Relaxed structures: I41/amd Sn(100) on Pm-3m ScPd3(110)

6 cells of Sn(100) on 5 of ScPd3(110), with [001] along [1-1-2]; the film is strained by +1.7% and −1.9% in the plane and +0.8% along its normal. The learned potential PET-MAD placed the film on the substrate, for up to three pairs of terminations. DFT then relaxed up to 6 Å on each side of the interface, with the rest of the substrate held and the rest of the film rigid, and the same atoms of each slab alone.

The interface (Pd75Sc25Sn48), relaxed in r2SCAN+rVV10:
148
Lattice="-7.9315 5.6084 0 -3.9657 -11.2168 0 0 0 38.4" pbc="T T F"
Pd -7.93 -5.608 7.499
Pd -3.965 -5.608 7.499
Pd -7.93 0.001 7.499
Pd -3.965 0.001 7.499
Pd 0.001 0.001 7.499
Sc -7.928 -8.407 7.58
Sc -3.962 -8.407 7.58
Sc -7.928 -2.798 7.58
Sc -3.962 -2.798 7.58
Sc -7.928 2.81 7.58
Pd -5.947 -9.802 8.735
Pd -5.948 -7.018 8.735
Pd -9.913 -4.194 8.735
Pd -5.947 -4.194 8.735
Pd -1.981 -4.194 8.735
Pd -9.914 -1.41 8.735
Pd -5.948 -1.41 8.735
Pd -1.983 -1.41 8.735
Pd -5.947 1.414 8.735
Pd -5.948 4.198 8.735
Sc -3.966 -11.215 10.208
Pd -7.931 -8.408 10.194
Pd -3.965 -8.408 10.194
Sc -7.932 -5.606 10.208
Sc -3.966 -5.606 10.208
Pd -7.931 -2.8 10.194
Pd -3.965 -2.8 10.194
Sc -7.932 0.002 10.208
Sc -3.966 0.002 10.208
Pd -7.931 2.808 10.194
Pd -9.915 -7.007 11.592
Pd -5.949 -7.007 11.592
Pd -9.915 -4.208 11.591
Pd -5.949 -4.208 11.591
Pd -1.983 -4.208 11.591
Pd -9.915 -1.398 11.592
Pd -5.949 -1.398 11.592
Pd -1.983 -1.398 11.592
Pd -5.949 1.4 11.591
Pd -1.983 1.4 11.591
Sc -3.966 -8.413 12.984
Pd -7.931 -5.608 12.984
Pd -3.966 -5.608 12.984
Sc -7.931 -2.804 12.984
Sc -3.966 -2.804 12.984
Pd -7.932 0 12.984
Pd -3.966 0 12.984
Pd 0 0 12.984
Sc -7.932 2.804 12.984
Sc -3.966 2.804 12.984
Pd -5.949 -7.01 14.386
Pd -9.914 -4.206 14.386
Pd -5.949 -4.206 14.386
Pd -1.983 -4.206 14.386
Pd -9.914 -1.402 14.386
Pd -5.949 -1.402 14.386
Pd -1.983 -1.402 14.386
Pd -5.949 1.402 14.386
Pd -1.983 1.402 14.386
Pd -5.949 4.206 14.386
Sc -3.969 -11.2 15.727
Sc -3.969 -5.601 15.749
Sc -3.961 -0.007 15.73
Pd -7.932 -8.399 15.764
Pd -3.975 -8.399 15.808
Sc -7.925 -5.592 15.767
Pd -7.929 -2.797 15.79
Pd -3.957 -2.805 15.808
Sc -7.937 -0.002 15.751
Pd -7.934 2.803 15.769
Pd -5.962 -9.804 17.188
Pd -9.929 -6.971 17.166
Pd -5.952 -6.986 17.226
Pd -9.925 -4.174 17.199
Pd -5.931 -4.197 17.221
Pd -1.986 -4.206 17.215
Pd -9.929 -1.385 17.202
Pd -5.933 -1.401 17.195
Pd -1.97 -1.39 17.207
Pd -5.937 1.395 17.176
Sc -7.973 -8.381 18.409
Sc -7.9 2.808 18.424
Pd -3.981 -11.16 18.538
Sc -4.012 -8.373 18.544
Sc -7.918 -2.802 18.481
Sc -3.924 -2.799 18.541
Pd -3.955 -0.012 18.547
Pd -7.944 -5.594 18.586
Pd -3.977 -5.584 18.613
Pd -7.906 0.015 18.554
Pd -9.848 -4.184 19.988
Pd -9.899 -1.358 19.969
Pd -6.003 -1.409 19.99
Pd -2.129 1.506 20.016
Pd -6.015 4.233 19.994
Pd -6.091 -6.957 20.13
Pd -5.954 -4.209 20.059
Pd -1.844 -4.205 20.072
Pd -1.816 -1.384 20.101
Pd -5.942 1.397 20.069
Sn -4.002 -10.875 21.206
Sn -3.993 -0.204 21.213
Sn -3.917 -5.626 21.357
Sn -7.925 -0.286 21.443
Sn -4.245 2.967 21.54
Sn -7.948 -5.204 21.563
Sn -7.748 2.739 21.613
Sn -2.863 -2.849 22.138
Sn -10.052 -2.725 22.201
Sn -5.236 -8.267 22.325
Sn -5.877 -2.766 22.306
Sn -10.664 -6.39 23.619
Sn -3.254 0.948 23.749
Sn -8.126 -1.763 24.525
Sn -2.837 -5.754 24.743
Sn -8.239 -4.95 24.685
Sn -7.649 1.337 24.652
Sn -5.93 -7.005 24.919
Sn -5.253 -3.978 24.937
Sn -2.281 -2.643 24.937
Sn -3.189 -8.785 24.962
Sn -5.276 -0.824 24.954
Sn -4.913 2.938 24.991
Sn -1.008 0.038 25.329
Sn -5.545 -7.29 27.858
Sn -2.973 -5.604 27.853
Sn -8.188 -5.42 27.858
Sn -5.617 -3.734 27.853
Sn -10.832 -3.551 27.858
Sn -2.24 -2.616 27.858
Sn -8.261 -1.865 27.853
Sn -4.884 -0.746 27.858
Sn -2.312 0.939 27.853
Sn -7.527 1.123 27.858
Sn -4.956 2.809 27.853
Sn -7.6 4.678 27.853
Sn -3.232 -8.924 30.814
Sn -5.876 -7.055 30.814
Sn -2.62 -5.854 30.806
Sn -8.52 -5.185 30.814
Sn -5.264 -3.984 30.806
Sn -2.571 -2.381 30.814
Sn -7.908 -2.115 30.806
Sn -5.215 -0.512 30.814
Sn -1.959 0.689 30.806
Sn -7.858 1.358 30.814
Sn -4.603 2.559 30.806
Sn -7.247 4.428 30.806

The strained slab of I41/amd Sn(100) alone (Sn48), relaxed in r2SCAN+rVV10:
48
Lattice="-7.9315 5.6084 0 -3.9657 -11.2168 0 0 0 22.4" pbc="T T F"
Sn -5.564 -7.091 6.848
Sn -2.902 -5.445 6.842
Sn -8.207 -5.22 6.847
Sn -5.547 -3.578 6.843
Sn -10.853 -3.353 6.848
Sn -2.258 -2.417 6.848
Sn -8.191 -1.707 6.843
Sn -4.903 -0.549 6.847
Sn -2.241 1.096 6.842
Sn -7.545 1.321 6.848
Sn -4.883 2.967 6.842
Sn -7.529 4.834 6.842
Sn -3.148 -8.769 9.732
Sn -5.79 -6.899 9.732
Sn -2.689 -5.626 9.727
Sn -8.435 -5.03 9.732
Sn -5.333 -3.756 9.728
Sn -2.486 -2.227 9.732
Sn -7.978 -1.887 9.728
Sn -5.13 -0.357 9.732
Sn -2.029 0.916 9.728
Sn -7.773 1.513 9.732
Sn -4.672 2.787 9.728
Sn -7.316 4.656 9.728
Sn -5.523 -7.106 12.674
Sn -2.951 -5.42 12.669
Sn -8.166 -5.237 12.674
Sn -5.595 -3.551 12.669
Sn -10.81 -3.367 12.674
Sn -2.218 -2.433 12.674
Sn -8.239 -1.682 12.669
Sn -4.862 -0.563 12.674
Sn -2.29 1.123 12.669
Sn -7.505 1.306 12.674
Sn -4.934 2.992 12.669
Sn -7.578 4.861 12.669
Sn -3.21 -8.741 15.631
Sn -5.854 -6.871 15.631
Sn -2.598 -5.671 15.622
Sn -8.498 -5.002 15.631
Sn -5.242 -3.801 15.622
Sn -2.549 -2.198 15.631
Sn -7.886 -1.932 15.622
Sn -5.193 -0.328 15.631
Sn -1.938 0.873 15.622
Sn -7.837 1.541 15.631
Sn -4.581 2.742 15.622
Sn -7.225 4.611 15.622

The interface (Pd75Sc25Sn48), relaxed in r2SCAN+rVV10:
148
Lattice="-7.9315 5.6084 0 -3.9657 -11.2168 0 0 0 38.4" pbc="T T F"
Pd -5.947 -7.035 7.166
Pd -9.913 -1.426 7.166
Pd -5.947 -1.426 7.166
Pd -1.981 -1.426 7.166
Pd -5.947 4.182 7.166
Sc -7.927 -5.616 8.408
Sc -3.961 -5.616 8.408
Sc -7.927 -0.007 8.408
Sc -3.961 -0.007 8.408
Sc -7.927 5.601 8.408
Pd -3.964 -8.448 8.469
Pd -7.929 -2.839 8.469
Pd -3.964 -2.839 8.469
Pd -7.929 2.769 8.469
Pd -3.964 2.769 8.469
Pd -9.914 -4.225 9.737
Pd -5.948 -4.225 9.737
Pd -1.982 -4.225 9.737
Pd -5.948 1.384 9.737
Pd -1.982 1.384 9.737
Pd -5.946 -7.015 9.82
Pd -9.912 -1.406 9.82
Pd -5.946 -1.406 9.82
Pd -1.981 -1.406 9.82
Pd -5.946 4.202 9.82
Pd -3.965 -11.192 11.176
Sc -7.929 -8.411 11.183
Sc -3.963 -8.411 11.183
Pd -7.931 -5.583 11.176
Pd -3.965 -5.583 11.176
Sc -7.929 -2.803 11.183
Sc -3.963 -2.803 11.183
Pd -7.931 0.025 11.176
Pd -3.965 0.025 11.176
Sc -7.929 2.805 11.183
Pd -5.949 -7.01 12.571
Pd -9.914 -4.206 12.571
Pd -5.949 -4.206 12.571
Pd -1.983 -4.206 12.571
Pd -9.914 -1.402 12.571
Pd -5.949 -1.402 12.571
Pd -1.983 -1.402 12.571
Pd -5.949 1.402 12.571
Pd -1.983 1.402 12.571
Pd -5.949 4.206 12.571
Pd -3.966 -8.413 13.973
Sc -7.931 -5.608 13.973
Sc -3.966 -5.608 13.973
Pd -7.931 -2.804 13.973
Pd -3.966 -2.804 13.973
Sc -7.932 0 13.973
Sc -3.966 0 13.973
Sc 0 0 13.973
Pd -7.932 2.804 13.973
Pd -3.966 2.804 13.973
Pd -5.949 -9.807 15.386
Pd -9.918 -7.003 15.377
Pd -5.943 -7.001 15.377
Pd -9.917 -4.198 15.381
Pd -5.949 -4.197 15.381
Pd -1.985 -4.198 15.383
Pd -9.911 -1.394 15.383
Pd -5.948 -1.395 15.388
Pd -1.984 -1.394 15.385
Pd -5.949 1.41 15.386
Sc -7.927 -8.412 16.701
Sc -3.962 -8.403 16.709
Sc -7.931 -2.798 16.721
Sc -3.969 -2.799 16.709
Sc -7.935 2.809 16.707
Pd -3.97 -11.209 16.775
Pd -7.934 -5.604 16.755
Pd -3.962 -5.599 16.778
Pd -7.928 0.008 16.769
Pd -3.968 0.005 16.78
Pd -5.941 -7.017 18.176
Pd -9.921 -4.194 18.185
Pd -5.953 -4.205 18.182
Pd -1.977 -4.203 18.187
Pd -9.899 -1.405 18.197
Pd -5.953 -1.417 18.21
Pd -1.993 -1.413 18.201
Pd -5.945 1.405 18.201
Pd -1.985 1.401 18.199
Pd -5.957 4.201 18.174
Sc -3.958 -5.679 19.41
Sc -7.963 -5.636 19.357
Sc -7.895 -0.038 19.39
Sc -3.979 -0.041 19.408
Sc -0.019 -0.047 19.409
Pd -7.919 -8.386 19.571
Pd -3.95 -8.377 19.637
Pd -3.995 -2.817 19.619
Pd -7.916 2.855 19.624
Pd -7.944 -2.798 19.674
Pd -6.068 -6.782 21.046
Sn -10.015 -4.006 21.04
Sn -5.999 -4.039 21.028
Sn -1.924 -3.945 20.975
Sn -5.897 -9.468 21.052
Pd -9.808 -6.797 21.081
Pd -5.952 -1.172 21.138
Pd -2.008 -1.191 21.099
Pd -9.848 -1.145 21.078
Sn -5.93 1.766 21.053
Sn -3.958 -2.658 22.574
Sn -4.018 -6.93 22.715
Sn -3.909 0.259 22.673
Sn -8.13 -2.711 22.802
Sn -7.898 0.221 22.835
Sn -7.856 4.685 22.811
Sn -7.912 -6.63 23.009
Sn -4.23 -9.46 24.429
Sn -7.169 -4.212 25.265
Sn -6.957 2.933 25.274
Sn -4.456 -5.69 25.355
Sn -9.86 -5.478 25.441
Sn -3.912 -2.749 25.431
Sn -9.802 -2.101 25.422
Sn -9.301 1.006 25.399
Sn -4.518 1.068 25.439
Sn -6.656 -7.819 25.512
Sn -6.602 -1.116 25.462
Sn -1.661 -0.76 25.556
Sn -4.994 -9.077 28.327
Sn -7.638 -7.208 28.327
Sn -4.261 -6.089 28.332
Sn -10.281 -5.338 28.327
Sn -1.689 -4.403 28.327
Sn -6.904 -4.22 28.332
Sn -4.333 -2.534 28.327
Sn -9.548 -2.35 28.332
Sn -0.956 -1.415 28.332
Sn -6.977 -0.664 28.327
Sn -3.6 0.454 28.332
Sn -6.244 2.324 28.332
Sn -4.641 -9.327 31.28
Sn -7.285 -7.458 31.28
Sn -4.592 -5.854 31.289
Sn -9.929 -5.588 31.28
Sn -7.236 -3.985 31.289
Sn -3.98 -2.784 31.28
Sn -9.879 -2.115 31.289
Sn -1.287 -1.181 31.289
Sn -6.624 -0.915 31.28
Sn -3.931 0.689 31.289
Sn -9.268 0.955 31.28
Sn -6.575 2.558 31.289

The interface (Pd75Sc25Sn48), relaxed in r2SCAN+rVV10:
148
Lattice="-7.9315 5.6084 0 -3.9657 -11.2168 0 0 0 38.4" pbc="T T F"
Pd -9.911 -6.992 7.404
Pd -5.945 -6.992 7.404
Pd -9.913 -4.221 7.405
Pd -5.947 -4.221 7.405
Pd -1.982 -4.221 7.405
Pd -9.911 -1.384 7.404
Pd -5.946 -1.384 7.404
Pd -1.98 -1.384 7.404
Pd -5.947 1.388 7.405
Pd -1.982 1.388 7.405
Pd -7.928 -8.408 8.738
Pd -3.962 -8.408 8.738
Sc -11.893 -5.604 8.681
Sc -7.928 -5.604 8.681
Sc -3.962 -5.604 8.681
Pd -7.928 -2.799 8.738
Pd -3.962 -2.799 8.738
Sc -7.928 0.005 8.681
Sc -3.962 0.005 8.681
Pd -7.928 2.809 8.738
Pd -9.913 -7.005 10.127
Pd -5.947 -7.005 10.127
Pd -9.912 -4.206 10.127
Pd -5.947 -4.206 10.127
Pd -1.981 -4.206 10.127
Pd -9.913 -1.397 10.127
Pd -5.947 -1.397 10.127
Pd -1.981 -1.397 10.127
Pd -5.947 1.402 10.127
Pd -1.981 1.402 10.127
Pd -3.965 -11.213 11.509
Sc -7.928 -8.41 11.481
Sc -3.963 -8.411 11.481
Pd -7.93 -5.605 11.509
Pd -3.965 -5.605 11.509
Sc -7.928 -2.802 11.481
Sc -3.963 -2.802 11.481
Pd -7.93 0.003 11.509
Pd -3.965 0.003 11.509
Sc -7.928 2.806 11.481
Pd -5.949 -7.01 12.882
Pd -9.914 -4.206 12.882
Pd -5.949 -4.206 12.882
Pd -1.983 -4.206 12.882
Pd -9.914 -1.402 12.882
Pd -5.949 -1.402 12.882
Pd -1.983 -1.402 12.882
Pd -5.949 1.402 12.882
Pd -1.983 1.402 12.882
Pd -5.949 4.206 12.882
Pd -3.966 -8.413 14.284
Sc -7.931 -5.608 14.284
Sc -3.966 -5.608 14.284
Pd -7.931 -2.804 14.284
Pd -3.966 -2.804 14.284
Sc -7.932 0 14.284
Sc -3.966 0 14.284
Sc 0 0 14.284
Pd -7.932 2.804 14.284
Pd -3.966 2.804 14.284
Pd -5.942 -9.817 15.701
Pd -9.915 -7.001 15.66
Pd -5.943 -7.012 15.695
Pd -9.917 -4.202 15.712
Pd -5.949 -4.208 15.693
Pd -1.997 -4.205 15.687
Pd -9.915 -1.393 15.707
Pd -5.962 -1.399 15.7
Pd -1.974 -1.407 15.697
Pd -5.945 1.398 15.672
Sc -7.908 -8.413 17.014
Sc -3.95 -8.402 17.045
Sc -7.943 -2.797 17.042
Sc -4.005 -2.809 17.018
Sc -7.919 2.811 17.026
Pd -3.961 -11.203 17.103
Pd -7.916 -5.598 17.072
Pd -3.99 -5.63 17.113
Pd -7.945 0.027 17.086
Pd -3.959 -0.028 17.086
Pd -9.873 -6.976 18.394
Pd -5.911 1.391 18.419
Pd -6.006 -4.235 18.53
Pd -2.02 -4.189 18.469
Pd -6.011 -1.407 18.52
Pd -1.973 -1.405 18.503
Pd -1.992 1.382 18.51
Pd -5.987 -7.057 18.558
Pd -9.877 -4.172 18.56
Pd -9.865 -1.369 18.559
Sc -7.974 -5.707 19.739
Sc -3.993 -5.567 19.727
Sc -4.001 -0.05 19.732
Sc -7.878 0.149 19.725
Sc -7.875 5.564 19.727
Pd -3.885 -8.343 19.973
Pd -4.143 -2.783 19.961
Pd -7.889 -2.808 20.113
Pd -4.221 2.736 20.095
Pd -7.1 2.893 20.327
Sn -1.667 -2.84 20.807
Sn -5.958 -9.38 21.173
Sn -9.914 -3.706 21.553
Sn -5.997 -1.55 21.612
Sn -5.787 1.382 22.022
Sn -6.816 -4.427 22.183
Sn -9.328 -0.284 22.227
Sn -10.513 -6.557 22.322
Sn -4.223 -7.082 22.391
Sn -3.945 -3.974 22.418
Sn -7.55 -7.304 22.518
Sn -1.776 -0.591 22.877
Sn -9.919 -2.908 24.611
Sn -6.376 -1.791 24.969
Sn -6.186 1.661 24.977
Sn -4.382 -10.27 25.128
Sn -7.022 -8.516 25.137
Sn -9.702 -6.502 25.136
Sn -7.264 -4.653 25.104
Sn -0.871 -2.347 25.113
Sn -3.765 -0.274 25.088
Sn -8.9 -0.022 25.092
Sn -4.666 -6.549 25.204
Sn -3.623 -3.625 25.188
Sn -4.774 -9.99 28.036
Sn -7.418 -8.12 28.036
Sn -4.041 -7.002 28.041
Sn -10.062 -6.251 28.036
Sn -6.685 -5.132 28.041
Sn -4.113 -3.447 28.036
Sn -9.328 -3.263 28.041
Sn -6.757 -1.577 28.036
Sn -3.38 -0.459 28.041
Sn -9.401 0.292 28.036
Sn -6.024 1.411 28.041
Sn -8.667 3.28 28.041
Sn -4.421 -10.24 30.989
Sn -7.065 -8.37 30.989
Sn -4.372 -6.767 30.998
Sn -9.709 -6.501 30.989
Sn -7.016 -4.897 30.998
Sn -3.76 -3.697 30.989
Sn -9.659 -3.028 30.998
Sn -1.067 -2.093 30.998
Sn -6.404 -1.827 30.989
Sn -3.711 -0.224 30.998
Sn -9.048 0.042 30.989
Sn -6.355 1.646 30.998
